Relaxed point defects in TeHf7O16 (P1)

Each is one defect in a periodic cell, named by the atoms that it adds and removes. Nearby atoms may have rearranged, and its site needn't be the most stable one. Unless it was free, the lattice is the bulk crystal's, which may come from another functional.

One O vacancy (Hf28O63Te4, charge +2), loosely relaxed in r2SCAN:
95
Lattice="-1.6392 0.0362 10.5461 9.4897 -0.0278 5.2878 -0.7404 10.4347 5.2443" pbc="T T T"
Te 1.137 0.239 0.956
O 0.141 1.972 1.696
O 2.538 1.336 2.89
Hf 0.996 2.477 3.694
O -0.347 0.939 4.462
O 4.836 0.888 4.502
O -0.306 6.126 4.477
O 1.622 3.855 5.142
O 2.134 6.656 5.322
O 7.145 1.29 5.411
O 1.997 1.389 5.393
O 3.98 4.273 6.06
Te 0.315 5.467 6.236
Hf 5.538 0.189 6.347
Te 0.29 0.32 6.252
Hf 5.649 5.428 6.373
Hf 7.749 2.655 6.916
Hf 2.724 2.81 6.854
Hf 2.755 8.027 6.861
O -0.7 1.832 7.072
O 4.486 6.887 7.138
O -0.717 6.969 7.084
O 4.451 1.69 7.162
O 6.285 3.923 7.81
O 1.255 3.859 7.919
O 1.274 9.059 7.904
O 6.839 6.461 8.001
O 6.792 1.256 8.052
O 1.704 1.331 8.152
O 1.733 6.549 8.216
O 8.699 3.602 8.581
O 3.581 3.552 8.702
O 3.632 8.773 8.681
Hf 5.163 2.383 9.048
Hf 0.156 2.487 9.028
Hf 5.225 7.589 8.999
Hf 0.145 7.67 8.984
Hf 2.336 4.967 9.445
Hf 7.391 4.969 9.387
Hf 2.353 10.2 9.417
O -1.136 0.889 9.729
O 4.008 0.908 9.803
O -1.151 6.11 9.795
O 4.04 6.131 9.782
O 5.907 3.859 10.425
O 0.844 9.006 10.416
O 5.929 9.063 10.383
O 0.794 3.882 10.463
O 6.391 6.543 10.644
O 6.342 1.338 10.686
O 1.207 1.404 10.678
O 1.12 6.523 10.776
O 3.125 4.298 11.333
O 8.164 4.333 11.289
O 3.128 9.533 11.311
O 8.186 9.547 11.263
Hf 4.746 0.203 11.638
Hf 4.771 5.442 11.611
Te -0.359 5.587 11.645
Hf 7.031 8.036 12.044
Hf 1.933 2.825 12.136
Hf 6.993 2.794 12.099
Hf 1.952 8.101 12.13
O -1.42 7.115 12.312
O 3.62 6.918 12.41
O 3.652 1.703 12.457
O 5.529 9.169 13.023
O 5.511 3.973 13.059
O 0.517 3.909 13.19
O 0.496 9.058 13.234
O 5.991 1.282 13.317
O 0.788 6.439 13.29
O 5.977 6.506 13.25
O 7.866 8.724 13.932
O 7.856 3.539 14.008
O 2.849 3.59 14.005
O 2.808 8.791 13.955
Hf 4.402 2.368 14.295
Hf 4.4 7.619 14.268
Hf -0.662 7.722 14.292
Hf 6.623 5.068 14.557
Hf 1.538 10.245 14.726
Hf 6.627 10.162 14.661
Hf 1.551 5.004 14.753
O 3.289 6.12 15.051
O 5.106 9.076 15.661
O -0.089 9.159 15.723
O 5.471 3.917 15.827
O 5.638 6.56 15.928
O 2.306 9.533 16.593
O 7.34 9.605 16.551
Hf 6.235 8.048 17.334
O 4.722 9.178 18.295
O 7.048 8.722 19.216
Hf 5.813 10.189 19.912

One O vacancy (Hf28O63Te4), loosely relaxed in r2SCAN:
95
Lattice="-1.6392 0.0362 10.5461 9.4897 -0.0278 5.2878 -0.7404 10.4347 5.2443" pbc="T T T"
Te 1.137 0.252 0.966
O 0.142 1.906 1.729
O 2.54 1.327 2.891
Hf 1.005 2.466 3.739
O -0.337 0.922 4.476
O 4.846 0.892 4.504
O -0.309 6.123 4.495
O 1.623 3.857 5.164
O 7.157 1.291 5.422
O 2.031 1.401 5.402
O 2.062 6.607 5.372
O 3.967 4.299 6.067
Te 0.32 0.264 6.252
Te 0.34 5.492 6.264
Hf 5.537 0.183 6.355
Hf 5.633 5.429 6.37
Hf 2.761 8.03 6.844
Hf 7.774 2.705 6.882
Hf 2.731 2.842 6.871
O -0.716 1.842 7.09
O 4.497 6.921 7.112
O -0.669 7.022 7.081
O 4.462 1.702 7.153
O 6.316 3.94 7.792
O 1.264 3.862 7.937
O 1.316 9.057 7.934
O 6.814 1.279 8.047
O 6.81 6.47 8.031
O 1.754 6.521 8.068
O 1.732 1.336 8.164
O 8.687 3.553 8.637
O 3.592 3.566 8.712
O 3.641 8.773 8.682
Hf 5.167 2.394 9.038
Hf 0.169 2.47 9.01
Hf 5.226 7.587 9.006
Hf 0.235 7.664 9.017
Hf 7.406 4.967 9.405
Hf 2.366 10.212 9.436
Hf 2.301 5.041 9.476
O -1.143 0.898 9.747
O -1.132 6.128 9.713
O 4.1 6.091 9.749
O 4.023 0.91 9.791
O 0.775 3.851 10.439
O 5.898 3.856 10.415
O 0.747 9.138 10.424
O 5.93 9.06 10.389
O 1.421 6.72 10.534
O 6.355 1.333 10.696
O 1.193 1.395 10.685
O 6.409 6.549 10.672
O 3.11 4.33 11.343
O 8.127 4.348 11.306
O 3.124 9.522 11.31
O 8.178 9.556 11.271
Te -0.815 5.302 11.514
Hf 4.742 0.229 11.641
Hf 4.791 5.439 11.615
Hf 7.011 2.8 12.104
Hf 1.901 2.865 12.133
Hf 1.913 7.99 12.089
Hf 7.056 8.029 12.078
O 3.636 1.73 12.434
O 3.68 6.938 12.395
O -1.59 6.953 12.411
O 5.545 9.185 13.031
O 5.502 3.973 13.06
O 0.465 3.891 13.216
O 0.466 9.076 13.177
O 5.969 1.287 13.329
O 6.005 6.504 13.282
O 0.98 6.586 13.443
O 7.883 8.722 13.947
O 7.836 3.526 14.021
O 2.813 3.594 13.986
O 2.819 8.795 13.96
Hf -0.614 7.668 14.249
Hf 4.388 2.394 14.298
Hf 4.4 7.624 14.269
Hf 6.602 5.031 14.616
Hf 1.532 5.036 14.723
Hf 1.552 10.219 14.698
Hf 6.648 10.163 14.661
O 3.297 6.117 15.045
O -0.038 9.112 15.698
O 5.118 9.083 15.662
O 5.283 3.863 15.76
O 5.619 6.55 15.948
O 7.381 9.549 16.542
O 2.318 9.553 16.591
Hf 6.219 8.045 17.362
O 4.712 9.194 18.304
O 7.062 8.753 19.204
Hf 5.81 10.189 19.919

One O vacancy (Hf28O63Te4, charge -2), loosely relaxed in r2SCAN:
95
Lattice="-1.6392 0.0362 10.5461 9.4897 -0.0278 5.2878 -0.7404 10.4347 5.2443" pbc="T T T"
Te 1.177 0.225 0.96
O 0.181 2.128 1.691
O 2.53 1.291 2.901
Hf 0.99 2.478 3.776
O -0.278 0.811 4.439
O -0.268 6.044 4.427
O 4.857 0.902 4.502
O 1.613 3.869 5.207
O 7.161 1.314 5.429
O 2.014 1.403 5.424
O 2.056 6.628 5.369
O 3.972 4.309 6.081
Te 0.326 0.257 6.236
Hf 5.681 5.416 6.336
Te 0.32 5.555 6.281
Hf 5.522 0.194 6.352
O -0.536 7.248 6.817
Hf 7.756 2.729 6.898
Hf 2.718 2.868 6.897
Hf 2.766 8.014 6.865
O -0.662 1.893 7.006
O 4.511 6.91 7.111
O 4.446 1.71 7.156
O 6.291 3.936 7.813
O 1.336 9.082 7.915
O 6.781 1.252 8.04
O 1.25 3.881 7.956
O 6.824 6.47 7.997
O 1.773 6.525 8.071
O 1.743 1.34 8.193
O 3.584 3.566 8.728
O 3.648 8.761 8.692
Hf 5.172 2.405 9.045
Hf 0.189 2.477 9.048
O 8.523 3.257 8.99
Hf 0.214 7.628 9.005
Hf 5.236 7.56 9.002
O -1.049 6.122 9.124
Hf 7.449 4.925 9.391
Hf 2.371 10.203 9.432
Hf 2.269 5.032 9.541
O -1.106 0.865 9.728
O 4.013 0.915 9.795
O 4.094 6.097 9.765
O 5.894 3.864 10.418
O 0.747 9.12 10.434
O 5.922 9.065 10.378
O 0.932 3.725 10.467
O 6.424 6.566 10.629
O 1.378 6.679 10.559
O 1.195 1.297 10.734
O 6.347 1.344 10.693
O 3.111 9.519 11.319
O 8.127 9.634 11.275
O 3.157 4.333 11.384
O 8.051 4.494 11.411
Hf 4.742 0.243 11.642
Hf 4.829 5.436 11.624
Te -1.39 5.091 11.895
Hf 7.062 8.044 12.04
Hf 7.038 2.813 12.095
Hf 1.884 7.949 12.087
Hf 1.926 2.863 12.159
O -1.576 7.07 12.315
O 3.656 1.727 12.444
O 3.656 6.927 12.387
O 5.528 9.184 13.012
O 5.551 3.973 13.058
O 5.985 6.528 13.226
O 0.463 9.061 13.208
O 5.998 1.291 13.322
O 0.576 3.826 13.327
O 0.96 6.564 13.44
O 7.865 8.727 13.915
O 2.89 3.626 14.008
O 2.815 8.79 13.96
O 7.842 3.416 14.053
Hf 4.409 7.614 14.242
Hf -0.63 7.655 14.231
Hf 4.446 2.441 14.323
Hf 6.786 5.086 14.578
Hf 6.641 10.161 14.637
Hf 1.539 5.028 14.737
Hf 1.556 10.21 14.699
O 3.288 6.138 15.05
O 5.102 9.103 15.645
O -0.101 9.139 15.724
O 5.248 3.881 15.766
O 5.624 6.606 15.891
O 7.345 9.588 16.548
O 2.313 9.543 16.587
Hf 6.184 8.076 17.338
O 4.696 9.212 18.299
O 7.038 8.741 19.221
Hf 5.813 10.203 19.922

One O vacancy (Hf28O63Te4, charge -4), loosely relaxed in r2SCAN:
95
Lattice="-1.6392 0.0362 10.5461 9.4897 -0.0278 5.2878 -0.7404 10.4347 5.2443" pbc="T T T"
Te 0.47 1.378 1.177
O 2.678 1.377 3.052
Hf 1.004 2.41 3.804
O -0.334 0.849 4.46
O 4.804 0.851 4.51
O -0.301 6.057 4.474
O 1.623 3.802 5.212
O 7.056 1.339 5.386
O 1.995 6.536 5.446
O 1.967 1.337 5.453
O 3.914 4.31 6.097
Hf 5.559 0.165 6.329
Te 0.284 5.47 6.287
Te 0.232 0.363 6.375
Hf 5.571 5.453 6.362
O -0.574 2.11 6.786
Hf 7.698 2.813 6.765
Hf 2.698 8.09 6.84
Hf 2.683 2.803 6.891
O 4.427 1.704 7.129
O 4.453 6.935 7.119
O -0.697 6.956 7.094
O 6.248 3.967 7.785
O 1.262 9.081 7.935
O 6.759 1.261 8.024
O 1.255 3.809 8.017
O 6.798 6.452 8.009
O 1.699 1.277 8.054
O 1.715 6.521 8.155
O 8.619 3.449 8.694
O 3.582 3.539 8.723
O 3.601 8.768 8.684
O -0.928 0.645 8.825
Hf 5.166 2.345 9.014
Hf 5.219 7.622 9.017
Hf 0.184 7.7 8.995
Hf 0.139 2.36 9.093
Hf 7.384 4.935 9.384
Hf 2.29 4.974 9.48
Hf 2.316 10.185 9.455
O -1.13 6.077 9.722
O 4.099 0.835 9.759
O 4.038 6.111 9.762
O 5.86 3.829 10.396
O 5.749 9.034 10.432
O 1.553 1.499 10.512
O 0.72 3.911 10.467
O 0.78 9.041 10.453
O 6.355 6.525 10.637
O 6.38 1.339 10.676
O 1.206 6.594 10.676
O 8.157 9.206 11.062
O 7.999 4.457 11.333
O 3.085 9.53 11.347
O 3.068 4.303 11.353
Te -0.53 5.468 11.513
Hf 4.748 5.418 11.62
Hf 4.782 0.216 11.659
Hf 7.012 8.023 12.012
Hf 1.805 2.756 12.123
Hf 6.99 2.8 12.089
Hf 1.888 8.056 12.132
O -1.457 7.074 12.251
O 3.612 1.699 12.406
O 3.631 6.92 12.39
O 5.471 3.948 13.029
O 5.525 9.164 13.039
O 0.454 9.073 13.192
O 5.949 1.3 13.283
O 0.435 3.9 13.284
O 5.941 6.44 13.298
O 0.931 6.557 13.464
O 7.799 3.466 13.992
O 2.786 3.588 13.987
O 7.84 8.675 13.951
O 2.797 8.774 13.958
Hf 4.335 2.34 14.272
Hf 4.392 7.612 14.265
Hf -0.602 7.694 14.318
Hf 6.556 4.952 14.643
Hf 6.651 10.175 14.639
Hf 1.502 4.986 14.744
Hf 1.507 10.24 14.759
O 3.221 6.146 15.05
O 5.095 9.073 15.645
O 5.028 3.876 15.659
O 0.12 9.01 15.693
O 5.54 6.567 15.923
O 7.178 4.48 16.611
O 2.364 9.548 16.634
O 7.26 9.625 16.581
Hf 6.221 8.018 17.33
O 4.766 9.189 18.324
O 7.051 8.544 19.168
Hf 6.141 10.189 19.918

One O vacancy (Hf28O63Te4, charge -3, atomic moments summing to 0.7 μB), loosely relaxed in r2SCAN:
95
Lattice="-1.6392 0.0362 10.5461 9.4897 -0.0278 5.2878 -0.7404 10.4347 5.2443" pbc="T T T"
Te 0.463 1.174 1.259
O 2.66 1.389 3.042
Hf 1.005 2.404 3.854
O -0.335 0.838 4.482
O 4.818 0.862 4.505
O -0.284 6.026 4.457
O 1.612 3.812 5.223
O 7.087 1.35 5.371
O 1.994 6.529 5.441
O 1.977 1.337 5.463
O 3.91 4.301 6.088
Hf 5.57 0.172 6.325
Te 0.295 5.485 6.281
Te 0.224 0.34 6.378
Hf 5.565 5.444 6.353
O -0.578 2.089 6.802
Hf 7.709 2.816 6.765
Hf 2.697 8.09 6.842
Hf 2.686 2.801 6.904
O -0.661 7.05 7.014
O 4.433 1.697 7.128
O 4.45 6.932 7.111
O 6.261 3.949 7.773
O 1.27 9.093 7.941
O 6.765 1.249 8.017
O 1.252 3.804 8.027
O 6.792 6.437 8.003
O 1.693 1.273 8.074
O 1.712 6.525 8.155
O 8.632 3.43 8.675
O 3.587 3.542 8.72
O 3.61 8.77 8.681
O -0.984 0.65 8.867
Hf 5.17 2.342 9.011
Hf 5.216 7.607 9.004
Hf 0.188 7.711 8.993
Hf 0.129 2.35 9.082
Hf 7.395 4.927 9.379
Hf 2.288 4.973 9.479
Hf 2.328 10.188 9.452
O -1.122 6.081 9.715
O 4.08 0.845 9.76
O 4.042 6.108 9.757
O 5.868 3.833 10.388
O 5.802 9.033 10.398
O 1.503 1.498 10.541
O 0.691 3.889 10.486
O 0.789 9.043 10.456
O 6.373 6.54 10.634
O 6.376 1.338 10.669
O 1.213 6.591 10.674
O 8.075 9.521 11.189
O 3.073 4.312 11.345
O 8.01 4.455 11.329
O 3.109 9.524 11.337
Te -0.503 5.47 11.51
Hf 4.771 0.216 11.643
Hf 4.767 5.431 11.613
Hf 7.025 8.061 12.006
Hf 1.849 2.776 12.123
Hf 6.996 2.807 12.08
Hf 1.898 8.059 12.135
O -1.47 7.077 12.266
O 3.62 1.71 12.403
O 3.638 6.918 12.389
O 5.476 3.96 13.028
O 5.524 9.158 13.026
O 0.449 9.065 13.197
O 5.94 1.297 13.274
O 0.401 3.858 13.256
O 5.972 6.463 13.282
O 0.93 6.544 13.458
O 7.796 3.457 13.987
O 2.779 3.594 13.977
O 7.84 8.678 13.951
O 2.795 8.774 13.958
Hf 4.341 2.359 14.271
Hf 4.392 7.608 14.259
Hf -0.611 7.689 14.315
Hf 6.567 4.955 14.638
Hf 6.64 10.17 14.646
Hf 1.495 4.986 14.737
Hf 1.494 10.235 14.768
O 3.22 6.14 15.045
O 5.097 9.065 15.639
O 5.033 3.887 15.657
O 0.098 9.005 15.699
O 5.555 6.55 15.924
O 7.243 4.398 16.583
O 2.354 9.551 16.631
O 7.255 9.622 16.606
Hf 6.218 7.997 17.339
O 4.756 9.188 18.303
O 6.997 8.515 19.251
Hf 6.048 10.202 19.852

One O vacancy (Hf28O63Te4, charge -1, atomic moments summing to 0.7 μB), loosely relaxed in r2SCAN:
95
Lattice="-1.6392 0.0362 10.5461 9.4897 -0.0278 5.2878 -0.7404 10.4347 5.2443" pbc="T T T"
Te 1.15 0.244 0.969
O 0.176 1.986 1.702
O 2.543 1.298 2.896
Hf 1.012 2.458 3.76
O -0.314 0.886 4.466
O 4.854 0.891 4.499
O -0.291 6.088 4.455
O 1.627 3.85 5.183
O 7.162 1.31 5.424
O 2.028 1.392 5.413
O 2.058 6.608 5.375
O 3.971 4.3 6.071
Te 0.317 0.254 6.245
Hf 5.532 0.192 6.35
Te 0.338 5.522 6.272
Hf 5.647 5.424 6.354
Hf 7.787 2.729 6.883
Hf 2.723 2.852 6.885
Hf 2.753 8.021 6.862
O -0.618 7.112 6.978
O -0.692 1.868 7.056
O 4.502 6.913 7.114
O 4.456 1.706 7.152
O 6.32 3.947 7.793
O 1.257 3.87 7.942
O 1.323 9.056 7.937
O 6.806 1.278 8.038
O 6.827 6.469 8.014
O 1.741 6.511 8.075
O 1.742 1.338 8.18
O 3.593 3.566 8.716
O 3.646 8.761 8.69
O 8.623 3.424 8.782
Hf 5.172 2.399 9.035
Hf 0.182 2.469 9.029
Hf 0.199 7.628 9.037
Hf 5.233 7.573 9.003
Hf 7.418 4.955 9.409
Hf 2.365 10.196 9.435
Hf 2.282 5.03 9.514
O -1.182 6.231 9.517
O -1.125 0.885 9.739
O 4.021 0.91 9.789
O 4.1 6.091 9.755
O 5.897 3.86 10.412
O 0.737 9.125 10.433
O 5.926 9.065 10.381
O 0.89 3.753 10.452
O 6.416 6.56 10.648
O 1.409 6.694 10.554
O 1.196 1.324 10.713
O 6.351 1.343 10.692
O 3.117 9.52 11.315
O 8.157 9.583 11.257
O 3.142 4.327 11.367
O 8.088 4.418 11.357
Hf 4.741 0.233 11.637
Hf 4.807 5.44 11.617
Te -1.074 5.2 11.707
Hf 7.025 2.808 12.105
Hf 1.92 2.851 12.138
Hf 1.897 7.969 12.085
Hf 7.054 8.045 12.061
O -1.568 7.045 12.334
O 3.654 1.725 12.438
O 3.666 6.933 12.39
O 5.528 9.19 13.021
O 5.524 3.974 13.058
O 5.99 6.517 13.248
O 0.466 9.069 13.192
O 5.989 1.291 13.325
O 0.525 3.843 13.268
O 0.968 6.575 13.445
O 7.88 8.768 13.904
O 7.846 3.496 14.04
O 2.85 3.602 13.998
O 2.811 8.787 13.965
Hf -0.622 7.665 14.243
Hf 4.417 2.411 14.308
Hf 4.398 7.62 14.254
Hf 6.668 5.069 14.603
Hf 6.643 10.174 14.642
Hf 1.536 5.025 14.729
Hf 1.549 10.211 14.703
O 3.289 6.121 15.04
O -0.063 9.107 15.71
O 5.109 9.094 15.65
O 5.28 3.881 15.756
O 5.599 6.58 15.924
O 7.358 9.575 16.535
O 2.315 9.544 16.593
Hf 6.199 8.063 17.338
O 4.705 9.202 18.298
O 7.051 8.751 19.199
Hf 5.816 10.195 19.915

One O vacancy (Hf28O63Te4, charge +1, atomic moments summing to 0.7 μB), loosely relaxed in r2SCAN:
95
Lattice="-1.6392 0.0362 10.5461 9.4897 -0.0278 5.2878 -0.7404 10.4347 5.2443" pbc="T T T"
Te 1.006 0.342 1.037
O 2.483 1.338 2.913
Hf 1.02 2.479 3.852
O -0.306 6.074 4.449
O -0.327 0.9 4.461
O 4.831 0.888 4.508
O 1.593 3.867 5.194
O 7.169 1.32 5.405
O 2.04 1.407 5.435
O 2.021 6.598 5.388
O 3.91 4.314 6.067
Te 0.269 0.247 6.266
Te 0.32 5.485 6.25
Hf 5.57 5.455 6.343
Hf 5.55 0.194 6.358
Hf 7.691 2.836 6.772
Hf 2.712 8.062 6.838
Hf 2.727 2.83 6.893
O -0.7 7.017 7.049
O -0.738 1.777 7.084
O 4.447 6.93 7.12
O 4.452 1.701 7.154
O 6.302 3.947 7.747
O 1.256 3.861 7.942
O 1.226 9.132 7.872
O 6.8 1.262 8.021
O 6.797 6.459 8.013
O 1.719 6.572 8.146
O 1.693 1.337 8.194
O 8.691 3.393 8.552
O 3.594 3.566 8.712
O 3.584 8.773 8.681
Hf 5.165 2.356 9.033
Hf 0.131 2.464 9.006
Hf 5.199 7.587 8.99
Hf 0.161 7.683 8.987
Hf 7.416 4.931 9.366
Hf 2.349 10.214 9.444
Hf 2.311 5.008 9.452
O -1.148 6.12 9.745
O -1.213 0.948 9.751
O 3.995 0.91 9.794
O 4.042 6.124 9.765
O 0.754 3.866 10.44
O 5.894 3.854 10.377
O 0.803 9.068 10.407
O 5.914 9.059 10.378
O 6.396 6.519 10.643
O 6.339 1.323 10.667
O 1.114 1.389 10.721
O 1.195 6.604 10.663
O 8.163 4.274 11.215
O 3.084 4.323 11.332
O 3.123 9.533 11.323
O 8.165 9.531 11.263
Te -0.494 5.486 11.508
Hf 4.731 0.22 11.638
Hf 4.773 5.433 11.61
Hf 6.989 2.8 12.072
Hf 1.876 2.851 12.134
Hf 1.923 8.048 12.12
Hf 7.015 8.003 12.059
O -1.52 7.028 12.329
O 3.587 1.712 12.415
O 3.65 6.928 12.393
O 5.482 3.949 13.027
O 5.518 9.166 13.022
O 0.405 3.861 13.218
O 0.452 9.081 13.182
O 5.934 1.27 13.297
O 5.988 6.478 13.28
O 0.915 6.557 13.415
O 7.84 3.538 13.895
O 7.854 8.717 13.931
O 2.754 3.591 13.965
O 2.793 8.789 13.955
Hf 4.341 2.388 14.27
Hf 4.399 7.613 14.263
Hf -0.649 7.697 14.265
Hf 6.574 4.953 14.639
Hf 6.619 10.177 14.636
Hf 1.508 5.04 14.725
Hf 1.52 10.216 14.721
O 3.226 6.152 15.04
O 5.035 3.881 15.669
O -0.034 9.097 15.696
O 5.106 9.079 15.654
O 5.569 6.545 15.932
O 7.354 4.215 16.496
O 7.347 9.573 16.543
O 2.303 9.549 16.596
Hf 6.203 8.024 17.339
O 4.696 9.173 18.292
O 7.043 8.742 19.203
Hf 5.791 10.187 19.902

One O vacancy (Hf28O63Te4, charge +2), loosely relaxed in HSE06:
95
Lattice="-1.6392 0.0362 10.5461 9.4897 -0.0278 5.2878 -0.7404 10.4347 5.2443" pbc="T T T"
Te 1.139 0.243 0.944
O 0.134 1.945 1.711
O 2.527 1.331 2.892
Hf 1 2.48 3.693
O -0.353 0.94 4.474
O 4.829 0.896 4.512
O -0.311 6.131 4.486
O 1.628 3.861 5.142
O 2.11 6.66 5.324
O 7.133 1.287 5.419
O 1.972 1.389 5.402
O 3.987 4.267 6.054
Te 0.285 0.329 6.244
Te 0.31 5.474 6.229
Hf 5.537 0.19 6.347
Hf 5.641 5.434 6.378
Hf 7.751 2.648 6.925
Hf 2.727 2.812 6.856
Hf 2.754 8.025 6.861
O -0.701 1.818 7.076
O 4.478 6.881 7.148
O -0.72 6.952 7.09
O 4.447 1.683 7.172
O 6.292 3.923 7.806
O 1.26 3.856 7.911
O 1.276 9.053 7.899
O 6.828 6.462 8.005
O 6.782 1.26 8.061
O 1.696 1.329 8.151
O 1.721 6.543 8.215
O 8.702 3.604 8.572
O 3.586 3.558 8.688
O 3.635 8.776 8.667
Hf 5.161 2.382 9.049
Hf 0.165 2.49 9.026
Hf 5.221 7.584 8.999
Hf 0.15 7.668 8.983
Hf 2.337 4.96 9.442
Hf 7.393 4.966 9.386
Hf 2.355 10.195 9.414
O -1.14 0.896 9.74
O 3.999 0.916 9.813
O -1.157 6.107 9.821
O 4.033 6.137 9.79
O 5.916 3.859 10.422
O 0.855 9.009 10.41
O 5.937 9.06 10.379
O 0.809 3.88 10.455
O 6.384 6.54 10.647
O 6.332 1.336 10.691
O 1.187 1.4 10.685
O 1.116 6.532 10.788
O 3.134 4.289 11.321
O 8.178 4.329 11.28
O 3.134 9.531 11.298
O 8.199 9.538 11.253
Hf 4.742 0.206 11.639
Hf 4.768 5.445 11.608
Te -0.349 5.605 11.658
Hf 7.037 8.039 12.042
Hf 1.934 2.829 12.141
Hf 6.998 2.798 12.099
Hf 1.957 8.113 12.129
O -1.424 7.113 12.318
O 3.613 6.915 12.419
O 3.648 1.696 12.468
O 5.539 9.169 13.018
O 5.523 3.976 13.052
O 0.527 3.898 13.198
O 0.502 9.058 13.234
O 5.987 1.287 13.324
O 0.78 6.436 13.292
O 5.968 6.51 13.252
O 7.872 8.724 13.92
O 2.817 8.804 13.94
O 7.864 3.547 13.994
O 2.855 3.596 13.996
Hf 4.401 2.367 14.295
Hf 4.397 7.618 14.267
Hf -0.659 7.727 14.285
Hf 6.626 5.072 14.549
Hf 1.537 10.244 14.723
Hf 6.63 10.158 14.662
Hf 1.552 4.996 14.757
O 3.282 6.13 15.063
O 5.112 9.076 15.656
O -0.091 9.175 15.718
O 5.496 3.917 15.83
O 5.625 6.553 15.933
O 7.347 9.602 16.543
O 2.307 9.526 16.58
Hf 6.238 8.052 17.333
O 4.73 9.18 18.293
O 7.05 8.726 19.207
Hf 5.816 10.186 19.915

One O vacancy (Hf28O63Te4, charge +1, atomic moments summing to 0.7 μB), relaxed in HSE06:
95
Lattice="-1.6392 0.0362 10.5461 9.4897 -0.0278 5.2878 -0.7404 10.4347 5.2443" pbc="T T T"
Te 1.144 0.248 0.943
O 0.131 1.91 1.722
O 2.529 1.342 2.895
Hf 1 2.481 3.713
O -0.345 0.931 4.482
O 4.828 0.899 4.52
O -0.307 6.119 4.491
O 1.633 3.865 5.144
O 7.137 1.273 5.427
O 1.986 1.4 5.407
O 2.06 6.637 5.381
O 3.977 4.288 6.061
Te 0.305 0.308 6.244
Te 0.32 5.492 6.239
Hf 5.525 0.178 6.354
Hf 5.634 5.433 6.38
Hf 7.756 2.657 6.909
Hf 2.73 2.838 6.865
Hf 2.76 8.036 6.857
O -0.709 1.823 7.084
O 4.488 6.904 7.138
O -0.686 6.988 7.076
O 4.447 1.69 7.169
O 6.308 3.93 7.798
O 1.263 3.863 7.935
O 1.301 9.069 7.914
O 6.819 6.463 8.023
O 6.791 1.268 8.063
O 1.744 6.547 8.149
O 1.707 1.335 8.155
O 8.688 3.567 8.605
O 3.587 3.569 8.701
O 3.643 8.784 8.671
Hf 5.158 2.389 9.045
Hf 0.163 2.478 9.009
Hf 5.225 7.587 9.003
Hf 0.202 7.679 8.997
Hf 7.401 4.96 9.398
Hf 2.359 10.206 9.43
Hf 2.313 5.012 9.46
O -1.14 0.893 9.741
O -1.138 6.121 9.727
O 4.011 0.915 9.809
O 4.053 6.128 9.778
O 0.753 3.894 10.447
O 5.908 3.855 10.418
O 0.806 9.081 10.417
O 5.943 9.056 10.383
O 6.339 1.332 10.703
O 1.181 1.42 10.682
O 6.389 6.54 10.661
O 1.197 6.597 10.66
O 3.112 4.307 11.324
O 8.154 4.34 11.295
O 3.127 9.509 11.299
O 8.204 9.541 11.256
Te -0.58 5.418 11.499
Hf 4.743 0.216 11.644
Hf 4.774 5.444 11.611
Hf 7.002 2.801 12.103
Hf 1.907 8.029 12.116
Hf 7.052 8.034 12.059
Hf 1.918 2.851 12.151
O 3.644 6.923 12.408
O -1.473 7.005 12.352
O 3.638 1.709 12.46
O 5.549 9.173 13.022
O 5.51 3.974 13.055
O 0.478 3.917 13.189
O 0.482 9.081 13.2
O 5.973 1.289 13.336
O 5.983 6.504 13.27
O 0.932 6.555 13.424
O 7.882 8.723 13.928
O 2.817 8.801 13.941
O 7.844 3.533 14.011
O 2.823 3.597 13.988
Hf 4.39 2.378 14.308
Hf 4.394 7.622 14.262
Hf -0.613 7.689 14.263
Hf 6.596 5.04 14.579
Hf 1.541 5.035 14.734
Hf 1.549 10.232 14.703
Hf 6.641 10.154 14.665
O 3.298 6.128 15.065
O 5.125 9.067 15.658
O -0.056 9.156 15.704
O 5.372 3.869 15.784
O 5.639 6.528 15.951
O 7.375 9.57 16.538
O 2.317 9.539 16.578
Hf 6.253 8.037 17.352
O 4.736 9.183 18.295
O 7.066 8.729 19.197
Hf 5.821 10.176 19.915
